Relaxed crystal structures

GaPSe4 (P-42c), relaxed in optB86b-vdW:
{"group": "P-42c", "cell": {"a": 6.167, "c": 8.682}, "sites": [["Ga", "2a", 0, 0, 0.25], ["P", "2b", 0.5, 0, 0.25], ["Se", "8n", 0.2005, 0.2703, 0.6035]]}

Ga8P8PoSe31 (P1), relaxed in optB86b-vdW:
{"group": "P1", "cell": {"a": 12.284, "b": 12.345, "c": 12.272, "alpha": 119.73, "beta": 89.67, "gamma": 119.43}, "sites": [["Ga", "1a", 0.125, 0, 0.125], ["Ga", "1a", 0.384, 0.0071, 0.3849], ["Ga", "1a", 0.6362, 0.0098, 0.6314], ["Ga", "1a", 0.8826, 0.0055, 0.8786], ["Ga", "1a", 0.6384, 0.513, 0.1316], ["Ga", "1a", 0.8888, 0.5136, 0.3856], ["Ga", "1a", 0.1284, 0.4998, 0.624], ["Ga", "1a", 0.3827, 0.5052, 0.8784], ["P", "1a", 0.1286, 0.7503, 0.8729], ["P", "1a", 0.6396, 0.2619, 0.3796], ["P", "1a", 0.6371, 0.7614, 0.3801], ["P", "1a", 0.134, 0.2556, 0.8799], ["P", "1a", 0.6371, 0.2595, 0.8819], ["P", "1a", 0.1367, 0.7604, 0.3867], ["P", "1a", 0.1337, 0.2541, 0.3767], ["P", "1a", 0.6312, 0.7545, 0.8767], ["Po", "1a", 0.4301, 0.0199, 0.1761], ["Se", "1a", 0.6182, 0.2839, 0.0761], ["Se", "1a", 0.6721, 0.9688, 0.9042], ["Se", "1a", 0.3011, 0.7333, 0.8272], ["Se", "1a", 0.8322, 0.2824, 0.3606], ["Se", "1a", 0.1511, 0.9626, 0.9144], ["Se", "1a", 0.5875, 0.737, 0.0495], ["Se", "1a", 0.4642, 0.0467, 0.6996], ["Se", "1a", 0.9504, 0.0447, 0.7071], ["Se", "1a", 0.109, 0.2713, 0.5672], ["Se", "1a", 0.173, 0.9698, 0.4092], ["Se", "1a", 0.81, 0.7459, 0.3348], ["Se", "1a", 0.325, 0.2746, 0.8565], ["Se", "1a", 0.66, 0.9735, 0.4208], ["Se", "1a", 0.0909, 0.7443, 0.559], ["Se", "1a", 0.9572, 0.0434, 0.1957], ["Se", "1a", 0.9553, 0.549, 0.2125], ["Se", "1a", 0.1089, 0.77, 0.0663], ["Se", "1a", 0.173, 0.4684, 0.9061], ["Se", "1a", 0.8086, 0.2408, 0.836], ["Se", "1a", 0.327, 0.7777, 0.3664], ["Se", "1a", 0.6599, 0.4702, 0.9188], ["Se", "1a", 0.0876, 0.2355, 0.051], ["Se", "1a", 0.9562, 0.5372, 0.6916], ["Se", "1a", 0.4463, 0.5432, 0.7052], ["Se", "1a", 0.6133, 0.7779, 0.5703], ["Se", "1a", 0.6799, 0.4777, 0.4116], ["Se", "1a", 0.303, 0.2259, 0.3254], ["Se", "1a", 0.8208, 0.7711, 0.8508], ["Se", "1a", 0.1608, 0.4681, 0.4172], ["Se", "1a", 0.5906, 0.2422, 0.5506], ["Se", "1a", 0.4649, 0.5489, 0.1966]]}

Ga8AsP7Se32 (I222), relaxed in optB86b-vdW:
{"group": "I222", "cell": {"a": 12.349, "b": 12.405, "c": 17.348}, "sites": [["Ga", "4g", 0, 0.2523, 0], ["Ga", "4h", 0.5, 0.25, 0], ["Ga", "8k", 0.0003, 0.2502, 0.7499], ["As", "2a", 0, 0, 0], ["P", "2b", 0.5, 0, 0], ["P", "2c", 0, 0, 0.5], ["P", "2d", 0, 0.5, 0], ["P", "8k", 0.2494, 0.2498, 0.2498], ["Se", "8k", 0.0996, 0.1148, 0.4267], ["Se", "8k", 0.0998, 0.3852, 0.5732], ["Se", "8k", 0.1002, 0.3867, 0.0735], ["Se", "8k", 0.1022, 0.1241, 0.923], ["Se", "8k", 0.1342, 0.1506, 0.1765], ["Se", "8k", 0.135, 0.3495, 0.3234], ["Se", "8k", 0.1355, 0.151, 0.6764], ["Se", "8k", 0.1356, 0.35, 0.8233]]}

Ga7SbP8Se32 (I222), relaxed in optB86b-vdW:
{"group": "I222", "cell": {"a": 12.326, "b": 12.677, "c": 17.042}, "sites": [["Ga", "2a", 0, 0, 0], ["Ga", "2b", 0.5, 0, 0], ["Ga", "2c", 0, 0, 0.5], ["Ga", "4i", 0, 0, 0.2536], ["Ga", "4j", 0, 0.5, 0.2452], ["Sb", "2d", 0, 0.5, 0], ["P", "4g", 0, 0.2374, 0], ["P", "4h", 0.5, 0.249, 0], ["P", "8k", 0.2492, 0.4987, 0.2439], ["Se", "8k", 0.0982, 0.3653, 0.4251], ["Se", "8k", 0.1001, 0.1359, 0.5728], ["Se", "8k", 0.1005, 0.1285, 0.0761], ["Se", "8k", 0.1091, 0.3367, 0.926], ["Se", "8k", 0.1326, 0.4008, 0.1695], ["Se", "8k", 0.1353, 0.0974, 0.3295], ["Se", "8k", 0.1355, 0.4047, 0.6796], ["Se", "8k", 0.1365, 0.1004, 0.8178]]}

BiGa7P8Se32 (I222), relaxed in optB86b-vdW:
{"group": "I222", "cell": {"a": 12.316, "b": 12.738, "c": 17.042}, "sites": [["Bi", "2a", 0, 0, 0], ["Ga", "2b", 0.5, 0, 0], ["Ga", "2c", 0, 0, 0.5], ["Ga", "2d", 0, 0.5, 0], ["Ga", "4i", 0, 0, 0.2454], ["Ga", "4j", 0, 0.5, 0.2546], ["P", "4g", 0, 0.2642, 0], ["P", "4h", 0.5, 0.2512, 0], ["P", "8k", 0.2492, 0.0018, 0.7567], ["Se", "8k", 0.098, 0.1347, 0.5749], ["Se", "8k", 0.0999, 0.364, 0.4273], ["Se", "8k", 0.1006, 0.3725, 0.9237], ["Se", "8k", 0.1104, 0.1673, 0.0744], ["Se", "8k", 0.1317, 0.1001, 0.8303], ["Se", "8k", 0.136, 0.0944, 0.3203], ["Se", "8k", 0.1361, 0.3997, 0.1832], ["Se", "8k", 0.1358, 0.4036, 0.6694]]}

Ga8P8Se31S (P1), relaxed in optB86b-vdW:
{"group": "P1", "cell": {"a": 12.309, "b": 12.29, "c": 12.314, "alpha": 119.85, "beta": 90.34, "gamma": 120.03}, "sites": [["Ga", "1a", 0.125, 0, 0.125], ["Ga", "1a", 0.3746, 0.0002, 0.3747], ["Ga", "1a", 0.622, -0.0029, 0.6242], ["Ga", "1a", 0.873, -0.0018, 0.8744], ["Ga", "1a", 0.6217, 0.4967, 0.124], ["Ga", "1a", 0.8707, 0.4955, 0.3725], ["Ga", "1a", 0.124, 0.4995, 0.6252], ["Ga", "1a", 0.373, 0.4983, 0.8745], ["P", "1a", 0.1242, 0.7497, 0.8756], ["P", "1a", 0.6199, 0.2454, 0.3748], ["P", "1a", 0.622, 0.747, 0.3743], ["P", "1a", 0.1225, 0.2481, 0.874], ["P", "1a", 0.6217, 0.2469, 0.8741], ["P", "1a", 0.1221, 0.7473, 0.372], ["P", "1a", 0.1231, 0.249, 0.3747], ["P", "1a", 0.6235, 0.7485, 0.8752], ["S", "1a", 0.4443, 0.0443, 0.2169], ["Se", "1a", 0.5934, 0.2598, 0.0612], ["Se", "1a", 0.6652, 0.9639, 0.9021], ["Se", "1a", 0.2979, 0.7356, 0.8349], ["Se", "1a", 0.8065, 0.2581, 0.3442], ["Se", "1a", 0.1522, 0.9654, 0.917], ["Se", "1a", 0.5822, 0.7345, 0.0488], ["Se", "1a", 0.4479, 0.0309, 0.6851], ["Se", "1a", 0.9333, 0.0319, 0.7004], ["Se", "1a", 0.0957, 0.2626, 0.5621], ["Se", "1a", 0.1657, 0.9642, 0.3998], ["Se", "1a", 0.7957, 0.7326, 0.3336], ["Se", "1a", 0.31, 0.2617, 0.8465], ["Se", "1a", 0.6504, 0.9633, 0.4166], ["Se", "1a", 0.0812, 0.7326, 0.5456], ["Se", "1a", 0.9501, 0.0326, 0.1852], ["Se", "1a", 0.932, 0.5313, 0.1992], ["Se", "1a", 0.0965, 0.7638, 0.0629], ["Se", "1a", 0.1646, 0.4635, 0.9005], ["Se", "1a", 0.7958, 0.2336, 0.8334], ["Se", "1a", 0.3102, 0.7619, 0.3437], ["Se", "1a", 0.6497, 0.463, 0.9165], ["Se", "1a", 0.0822, 0.2351, 0.0481], ["Se", "1a", 0.9503, 0.534, 0.686], ["Se", "1a", 0.4347, 0.5326, 0.7011], ["Se", "1a", 0.5939, 0.7605, 0.5615], ["Se", "1a", 0.6618, 0.4599, 0.399], ["Se", "1a", 0.2981, 0.2384, 0.3348], ["Se", "1a", 0.8112, 0.7626, 0.848], ["Se", "1a", 0.15, 0.4644, 0.4167], ["Se", "1a", 0.5827, 0.2356, 0.5508], ["Se", "1a", 0.4482, 0.5314, 0.1852]]}

Ga8P8TeSe31 (P1), relaxed in optB86b-vdW:
{"group": "P1", "cell": {"a": 12.294, "b": 12.332, "c": 12.286, "alpha": 119.76, "beta": 89.95, "gamma": 119.54}, "sites": [["Ga", "1a", 0.125, 0, 0.125], ["Ga", "1a", 0.3804, 0.0044, 0.382], ["Ga", "1a", 0.6322, 0.0064, 0.6289], ["Ga", "1a", 0.8801, 0.0037, 0.8771], ["Ga", "1a", 0.6336, 0.5083, 0.129], ["Ga", "1a", 0.8842, 0.5092, 0.3823], ["Ga", "1a", 0.1273, 0.5001, 0.6245], ["Ga", "1a", 0.38, 0.5036, 0.877], ["P", "1a", 0.1276, 0.7504, 0.8739], ["P", "1a", 0.6351, 0.2583, 0.3784], ["P", "1a", 0.6326, 0.7572, 0.378], ["P", "1a", 0.131, 0.2538, 0.878], ["P", "1a", 0.6332, 0.2566, 0.8792], ["P", "1a", 0.1325, 0.7567, 0.3829], ["P", "1a", 0.1302, 0.2524, 0.3761], ["P", "1a", 0.6291, 0.7532, 0.8758], ["Te", "1a", 0.4312, 0.0248, 0.1843], ["Se", "1a", 0.6113, 0.2772, 0.071], ["Se", "1a", 0.6705, 0.9677, 0.903], ["Se", "1a", 0.3002, 0.7338, 0.8294], ["Se", "1a", 0.826, 0.2767, 0.3566], ["Se", "1a", 0.1517, 0.9636, 0.9154], ["Se", "1a", 0.5862, 0.7366, 0.0488], ["Se", "1a", 0.4599, 0.0429, 0.6949], ["Se", "1a", 0.9458, 0.0414, 0.705], ["Se", "1a", 0.105, 0.269, 0.5658], ["Se", "1a", 0.1705, 0.968, 0.407], ["Se", "1a", 0.8057, 0.7419, 0.3343], ["Se", "1a", 0.321, 0.2714, 0.8534], ["Se", "1a", 0.6565, 0.97, 0.4188], ["Se", "1a", 0.0884, 0.7414, 0.5556], ["Se", "1a", 0.9551, 0.0403, 0.1922], ["Se", "1a", 0.9487, 0.5441, 0.2089], ["Se", "1a", 0.1044, 0.7678, 0.065], ["Se", "1a", 0.1708, 0.4673, 0.9044], ["Se", "1a", 0.8052, 0.2391, 0.8347], ["Se", "1a", 0.3219, 0.773, 0.3603], ["Se", "1a", 0.6571, 0.4687, 0.9178], ["Se", "1a", 0.0864, 0.2356, 0.0499], ["Se", "1a", 0.9548, 0.5368, 0.6903], ["Se", "1a", 0.4428, 0.5406, 0.7038], ["Se", "1a", 0.6081, 0.7734, 0.5677], ["Se", "1a", 0.6755, 0.4736, 0.4085], ["Se", "1a", 0.3008, 0.2292, 0.3288], ["Se", "1a", 0.8181, 0.7689, 0.8497], ["Se", "1a", 0.1572, 0.4667, 0.4169], ["Se", "1a", 0.5882, 0.2392, 0.5497], ["Se", "1a", 0.4601, 0.5439, 0.1927]]}
